Relaxed structures: Fm-3m Pt(100) on Pnma HfSi(110)

16 cells of Pt(100) on 3 of HfSi(110), with [001] along [1-10]; the film is strained by −0.5% and −0.7% in the plane and +1.1% along its normal. The learned potential PET-MAD placed the film on the substrate, for up to three pairs of terminations. DFT then relaxed up to 6 Å on each side of the interface, with the rest of the substrate held and the rest of the film rigid, and the same atoms of each slab alone.

The interface (Hf42Pt96Si42), relaxed in r2SCAN+rVV10:
180
Lattice="0 7.8175 0 -15.6543 0 0 0 0 35.84" pbc="T T F"
Hf -15.097 3.127 6.895
Hf -9.878 3.127 6.895
Hf -4.66 3.127 6.895
Si -12.496 2.282 7.001
Si -7.278 2.282 7.001
Si -2.06 2.282 7.001
Si -14.947 5.711 7.243
Si -9.729 5.711 7.243
Si -4.511 5.711 7.243
Hf -12.421 4.872 7.894
Hf -7.203 4.872 7.894
Hf -1.985 4.872 7.894
Hf -13.71 0.091 8.319
Hf -8.492 0.091 8.319
Hf -3.274 0.091 8.319
Si -11.138 7.13 8.565
Si -5.92 7.13 8.565
Si -0.702 7.13 8.565
Si -13.738 2.651 9.046
Si -8.52 2.651 9.046
Si -3.301 2.651 9.046
Hf -11.08 1.857 9.443
Hf -5.862 1.857 9.443
Hf -0.644 1.857 9.443
Hf -15.026 4.856 9.918
Hf -9.808 4.856 9.918
Hf -4.59 4.856 9.918
Si -12.333 4.045 10.403
Si -7.115 4.045 10.403
Si -1.897 4.045 10.403
Si -14.969 7.429 10.63
Si -9.751 7.429 10.63
Si -4.533 7.429 10.63
Hf -12.41 6.631 11.052
Hf -7.192 6.631 11.052
Hf -1.974 6.631 11.052
Hf -13.698 1.8 11.581
Hf -8.48 1.8 11.581
Hf -3.262 1.8 11.581
Si -11.163 1 11.995
Si -5.944 1 11.995
Si -0.726 1 11.995
Si -13.776 4.419 12.258
Si -8.57 4.386 12.284
Si -3.357 4.4 12.294
Hf -11.092 3.576 12.734
Hf -0.648 3.608 12.692
Hf -5.888 3.558 12.769
Hf -15.047 6.623 13.149
Hf -9.785 6.611 13.195
Hf -4.559 6.636 13.216
Si -12.307 5.818 13.631
Si -7.128 5.803 13.601
Si -1.935 5.826 13.639
Si -14.93 1.378 13.939
Si -9.67 1.356 13.93
Si -4.513 1.393 14.006
Hf -7.138 0.513 14.431
Hf -12.355 0.615 14.426
Hf -1.953 0.588 14.479
Hf -13.69 3.612 14.781
Hf -8.463 3.566 14.845
Hf -3.311 3.644 14.868
Si -0.71 2.854 15.197
Si -11.086 2.786 15.309
Si -13.791 6.378 15.348
Si -5.938 2.721 15.473
Si -8.512 6.193 15.498
Si -3.324 6.189 15.632
Hf -5.877 5.352 15.857
Hf -0.664 5.421 15.973
Hf -11.05 5.318 16.067
Hf -9.854 0.476 16.452
Hf -15.025 0.655 16.598
Hf -4.565 0.577 16.656
Si -12.418 7.517 17.099
Si -15.123 3.396 17.183
Si -7.143 7.431 17.245
Si -1.934 7.43 17.164
Pt -13.642 5.242 17.267
Hf -1.967 2.358 17.396
Si -9.466 2.904 17.396
Hf -12.572 2.567 17.544
Pt -8.46 5.089 17.579
Si -3.864 4.361 17.659
Hf -6.599 3.003 18.443
Pt -5.925 5.559 18.482
Pt -10.699 6.687 18.536
Pt -15.634 6.508 18.616
Pt -8.332 1.06 18.714
Pt -10.774 4.139 18.845
Pt -3.526 6.486 18.799
Pt -10.883 1.404 19.042
Pt -3.984 2.433 19.047
Pt -1.72 4.456 19
Pt -13.509 0.357 19.059
Pt -5.731 0.411 19.149
Pt -15.402 2.333 19.157
Pt -1.767 0.559 19.328
Pt -13.436 4.15 19.574
Pt -7.654 4.399 20.459
Pt -9.582 6.215 20.933
Pt -9.454 2.466 20.996
Pt -3.833 4.383 21.012
Pt -3.812 0.415 21.136
Pt -5.858 2.441 21.061
Pt -15.546 4.366 21.136
Pt -13.561 6.278 21.129
Pt -5.766 6.262 21.116
Pt -11.575 0.248 21.208
Pt -15.486 0.339 21.157
Pt -7.695 0.337 21.18
Pt -1.849 2.464 21.159
Pt -1.825 6.253 21.15
Pt -13.486 2.189 21.262
Pt -11.518 4.313 21.327
Pt -5.767 4.295 23.033
Pt -9.6 0.366 23.072
Pt -5.737 0.395 23.122
Pt -1.848 0.408 23.1
Pt -15.527 2.33 23.12
Pt -11.52 2.303 23.135
Pt -7.687 2.367 23.087
Pt -3.809 2.377 23.085
Pt -13.566 4.268 23.129
Pt -9.552 4.287 23.071
Pt -1.84 4.298 23.123
Pt -15.537 6.238 23.132
Pt -7.693 6.195 23.066
Pt -3.798 6.228 23.106
Pt -13.553 0.338 23.167
Pt -11.554 6.227 23.161
Pt -15.508 0.368 25.08
Pt -11.594 0.368 25.08
Pt -7.68 0.368 25.08
Pt -3.767 0.368 25.08
Pt -13.551 2.323 25.08
Pt -9.637 2.323 25.08
Pt -5.724 2.323 25.08
Pt -1.81 2.323 25.08
Pt -15.508 4.277 25.08
Pt -11.594 4.277 25.08
Pt -7.68 4.277 25.08
Pt -3.767 4.277 25.08
Pt -13.551 6.231 25.08
Pt -9.637 6.231 25.08
Pt -5.724 6.231 25.08
Pt -1.81 6.231 25.08
Pt -13.551 0.367 27.06
Pt -9.637 0.367 27.06
Pt -5.724 0.367 27.06
Pt -1.81 0.367 27.06
Pt -15.508 2.322 27.06
Pt -11.594 2.322 27.06
Pt -7.681 2.322 27.06
Pt -3.767 2.322 27.06
Pt -13.551 4.276 27.06
Pt -9.637 4.276 27.06
Pt -5.724 4.276 27.06
Pt -1.81 4.276 27.06
Pt -15.508 6.231 27.06
Pt -11.594 6.231 27.06
Pt -7.681 6.231 27.06
Pt -3.767 6.231 27.06
Pt -15.508 0.368 28.99
Pt -11.595 0.368 28.99
Pt -7.681 0.368 28.99
Pt -3.768 0.368 28.99
Pt -13.552 2.322 28.99
Pt -9.638 2.322 28.99
Pt -5.724 2.322 28.99
Pt -1.811 2.322 28.99
Pt -15.508 4.277 28.99
Pt -11.595 4.277 28.99
Pt -7.681 4.277 28.99
Pt -3.768 4.277 28.99
Pt -13.552 6.231 28.99
Pt -9.638 6.231 28.99
Pt -5.724 6.231 28.99
Pt -1.811 6.231 28.99

The strained slab of Fm-3m Pt(100) alone (Pt96), relaxed in r2SCAN+rVV10:
96
Lattice="0 7.8175 0 -15.6543 0 0 0 0 23.04" pbc="T T F"
Pt -13.547 0.348 6.642
Pt -9.634 0.348 6.642
Pt -5.72 0.348 6.641
Pt -1.806 0.348 6.641
Pt -15.504 2.302 6.642
Pt -11.59 2.302 6.642
Pt -7.677 2.303 6.641
Pt -3.763 2.303 6.641
Pt -13.547 4.257 6.642
Pt -9.633 4.257 6.642
Pt -5.72 4.257 6.641
Pt -1.806 4.257 6.641
Pt -15.504 6.211 6.642
Pt -11.59 6.211 6.642
Pt -7.677 6.212 6.642
Pt -3.763 6.211 6.641
Pt -15.504 0.348 8.569
Pt -11.59 0.348 8.569
Pt -7.676 0.348 8.569
Pt -3.763 0.348 8.569
Pt -13.547 2.303 8.569
Pt -9.633 2.303 8.569
Pt -5.72 2.303 8.569
Pt -1.807 2.303 8.569
Pt -15.504 4.257 8.569
Pt -11.59 4.257 8.569
Pt -7.676 4.257 8.569
Pt -3.763 4.257 8.569
Pt -13.547 6.211 8.569
Pt -9.633 6.212 8.569
Pt -5.72 6.211 8.569
Pt -1.807 6.211 8.569
Pt -13.547 0.348 10.531
Pt -9.633 0.349 10.531
Pt -5.72 0.348 10.531
Pt -1.807 0.348 10.531
Pt -15.504 2.303 10.531
Pt -11.59 2.303 10.531
Pt -7.676 2.303 10.531
Pt -3.763 2.303 10.531
Pt -13.547 4.257 10.531
Pt -9.633 4.257 10.531
Pt -5.72 4.257 10.531
Pt -1.807 4.257 10.531
Pt -15.504 6.211 10.531
Pt -11.59 6.212 10.532
Pt -7.676 6.212 10.531
Pt -3.763 6.212 10.531
Pt -15.504 0.349 12.508
Pt -11.59 0.349 12.508
Pt -7.677 0.349 12.508
Pt -3.763 0.349 12.508
Pt -13.547 2.303 12.508
Pt -9.633 2.303 12.508
Pt -5.72 2.303 12.508
Pt -1.806 2.303 12.508
Pt -15.504 4.257 12.508
Pt -11.59 4.257 12.508
Pt -7.677 4.257 12.508
Pt -3.763 4.257 12.508
Pt -13.547 6.212 12.508
Pt -9.633 6.212 12.508
Pt -5.72 6.212 12.508
Pt -1.806 6.212 12.508
Pt -13.547 0.348 14.487
Pt -9.634 0.348 14.487
Pt -5.72 0.348 14.487
Pt -1.806 0.348 14.487
Pt -15.504 2.302 14.487
Pt -11.59 2.302 14.487
Pt -7.677 2.302 14.487
Pt -3.763 2.302 14.487
Pt -13.547 4.257 14.487
Pt -9.634 4.257 14.487
Pt -5.72 4.257 14.487
Pt -1.806 4.257 14.487
Pt -15.504 6.211 14.487
Pt -11.59 6.211 14.487
Pt -7.677 6.211 14.487
Pt -3.763 6.211 14.487
Pt -15.505 0.348 16.418
Pt -11.591 0.348 16.418
Pt -7.678 0.348 16.418
Pt -3.764 0.348 16.418
Pt -13.548 2.303 16.418
Pt -9.634 2.303 16.418
Pt -5.721 2.303 16.418
Pt -1.807 2.303 16.418
Pt -15.505 4.257 16.418
Pt -11.591 4.257 16.418
Pt -7.678 4.257 16.418
Pt -3.764 4.257 16.418
Pt -13.548 6.211 16.418
Pt -9.634 6.211 16.418
Pt -5.721 6.211 16.418
Pt -1.807 6.211 16.418

The interface (Hf42Pt96Si42), relaxed in r2SCAN+rVV10:
180
Lattice="0 7.8175 0 -15.6543 0 0 0 0 35.84" pbc="T T F"
Si -14.995 5.686 6.693
Si -9.777 5.686 6.693
Si -4.559 5.686 6.693
Hf -12.4 4.976 7.337
Hf -7.182 4.976 7.337
Hf -1.964 4.976 7.337
Hf -13.664 0.054 7.826
Hf -8.445 0.054 7.826
Hf -3.227 0.054 7.826
Si -11.091 7.2 7.951
Si -5.873 7.2 7.951
Si -0.655 7.2 7.951
Si -13.702 2.686 8.242
Si -8.484 2.686 8.242
Si -3.266 2.686 8.242
Hf -11.065 1.875 8.908
Hf -5.846 1.875 8.908
Hf -0.628 1.875 8.908
Hf -15.021 4.86 9.327
Hf -9.803 4.86 9.327
Hf -4.585 4.86 9.327
Si -12.339 4.039 9.777
Si -7.121 4.039 9.777
Si -1.903 4.039 9.777
Si -14.973 7.442 10.067
Si -9.754 7.442 10.067
Si -4.536 7.442 10.067
Hf -12.407 6.635 10.463
Hf -7.189 6.635 10.463
Hf -1.971 6.635 10.463
Hf -13.691 1.833 10.95
Hf -8.473 1.833 10.95
Hf -3.254 1.833 10.95
Si -11.157 1.013 11.424
Si -5.939 1.013 11.424
Si -0.721 1.013 11.424
Si -13.765 4.419 11.685
Si -8.547 4.419 11.685
Si -3.329 4.419 11.685
Hf -11.09 3.598 12.115
Hf -5.872 3.598 12.115
Hf -0.654 3.598 12.115
Hf -14.998 6.619 12.612
Hf -9.78 6.643 12.608
Hf -4.572 6.626 12.598
Si -12.334 5.828 13.007
Si -7.099 5.831 13.038
Si -1.886 5.812 13.023
Si -14.912 1.378 13.346
Si -4.496 1.399 13.315
Si -9.713 1.408 13.377
Hf -7.171 0.622 13.799
Hf -1.965 0.578 13.764
Hf -12.363 0.582 13.85
Hf -3.255 3.589 14.248
Hf -13.708 3.603 14.312
Hf -8.486 3.655 14.281
Si -5.972 2.831 14.711
Si -0.691 2.77 14.68
Si -11.148 2.825 14.75
Si -13.739 6.19 14.914
Si -3.348 6.197 14.894
Si -8.533 6.308 14.926
Hf -11.071 5.464 15.325
Hf -5.894 5.416 15.435
Hf -0.657 5.362 15.391
Hf -15.057 0.456 15.897
Hf -4.606 0.588 15.889
Hf -9.841 0.615 16.072
Si -1.952 7.54 16.314
Si -7.176 7.715 16.392
Si -12.497 7.588 16.509
Si -4.598 3.241 16.598
Si -9.832 3.378 16.658
Si -14.98 2.894 16.789
Hf -2.036 2.293 16.954
Hf -12.338 2.375 17.141
Hf -7.324 2.492 17.136
Hf -13.707 5.136 17.349
Hf -3.25 5.41 17.398
Hf -8.452 5.589 17.43
Si -11.158 6.091 17.854
Si -0.302 6.561 17.989
Pt -5.726 6.927 18.094
Pt -0.7 4.254 18.176
Pt -3.195 0.235 18.31
Si -5.96 4.595 18.319
Pt -8.232 0.312 18.573
Pt -5.1 2.061 18.574
Pt -10.018 2.331 18.761
Pt -11.864 0.33 18.861
Pt -0.239 0.801 18.975
Pt -14.077 2.737 19.111
Pt -11.945 4.353 19.261
Pt -13.99 6.574 19.44
Pt -7.957 4.041 19.453
Pt -2.211 2.482 19.564
Pt -4.076 4.381 19.66
Pt -9.799 6.081 19.684
Pt -1.986 6.172 19.666
Pt -6.011 0.308 20.493
Pt -9.961 0.486 21.135
Pt -11.926 2.339 21.098
Pt -7.858 2.06 21.168
Pt -2.144 0.432 21.326
Pt -13.874 0.583 21.329
Pt -4.267 2.195 21.3
Pt -0.137 2.415 21.317
Pt -9.882 4.074 21.342
Pt -13.878 4.355 21.294
Pt -11.977 6.377 21.33
Pt -7.806 6.385 21.324
Pt -4.193 6.413 21.342
Pt -6.111 4.268 21.377
Pt -0.078 6.335 21.449
Pt -2.084 4.307 21.497
Pt -9.945 6.279 23.228
Pt -11.885 0.45 23.271
Pt -7.996 0.385 23.274
Pt -4.121 0.41 23.299
Pt -0.153 0.462 23.34
Pt -9.927 2.3 23.27
Pt -6.087 2.287 23.284
Pt -2.171 2.349 23.31
Pt -13.816 2.416 23.298
Pt -11.849 4.301 23.251
Pt -7.992 4.301 23.29
Pt -4.14 4.302 23.3
Pt -0.145 4.315 23.346
Pt -13.819 6.279 23.327
Pt -6.037 6.306 23.319
Pt -2.136 6.302 23.319
Pt -13.861 0.412 25.268
Pt -9.948 0.412 25.268
Pt -6.034 0.412 25.268
Pt -2.12 0.412 25.268
Pt -11.904 2.366 25.268
Pt -7.991 2.366 25.268
Pt -4.077 2.366 25.268
Pt -0.164 2.366 25.268
Pt -13.861 4.321 25.268
Pt -9.948 4.321 25.268
Pt -6.034 4.321 25.268
Pt -2.12 4.321 25.268
Pt -11.904 6.275 25.268
Pt -7.991 6.275 25.268
Pt -4.077 6.275 25.268
Pt -0.164 6.275 25.268
Pt -11.905 0.411 27.247
Pt -7.991 0.411 27.247
Pt -4.077 0.411 27.247
Pt -0.164 0.411 27.247
Pt -13.861 2.365 27.247
Pt -9.948 2.365 27.247
Pt -6.034 2.365 27.247
Pt -2.121 2.365 27.247
Pt -11.905 4.32 27.247
Pt -7.991 4.32 27.247
Pt -4.077 4.32 27.247
Pt -0.164 4.32 27.247
Pt -13.861 6.274 27.247
Pt -9.948 6.274 27.247
Pt -6.034 6.274 27.247
Pt -2.121 6.274 27.247
Pt -13.862 0.411 29.178
Pt -9.948 0.411 29.178
Pt -6.035 0.411 29.178
Pt -2.121 0.411 29.178
Pt -11.905 2.366 29.178
Pt -7.992 2.366 29.178
Pt -4.078 2.366 29.178
Pt -0.165 2.366 29.178
Pt -13.862 4.32 29.178
Pt -9.948 4.32 29.178
Pt -6.035 4.32 29.178
Pt -2.121 4.32 29.178
Pt -11.905 6.274 29.178
Pt -7.992 6.274 29.178
Pt -4.078 6.274 29.178
Pt -0.165 6.274 29.178
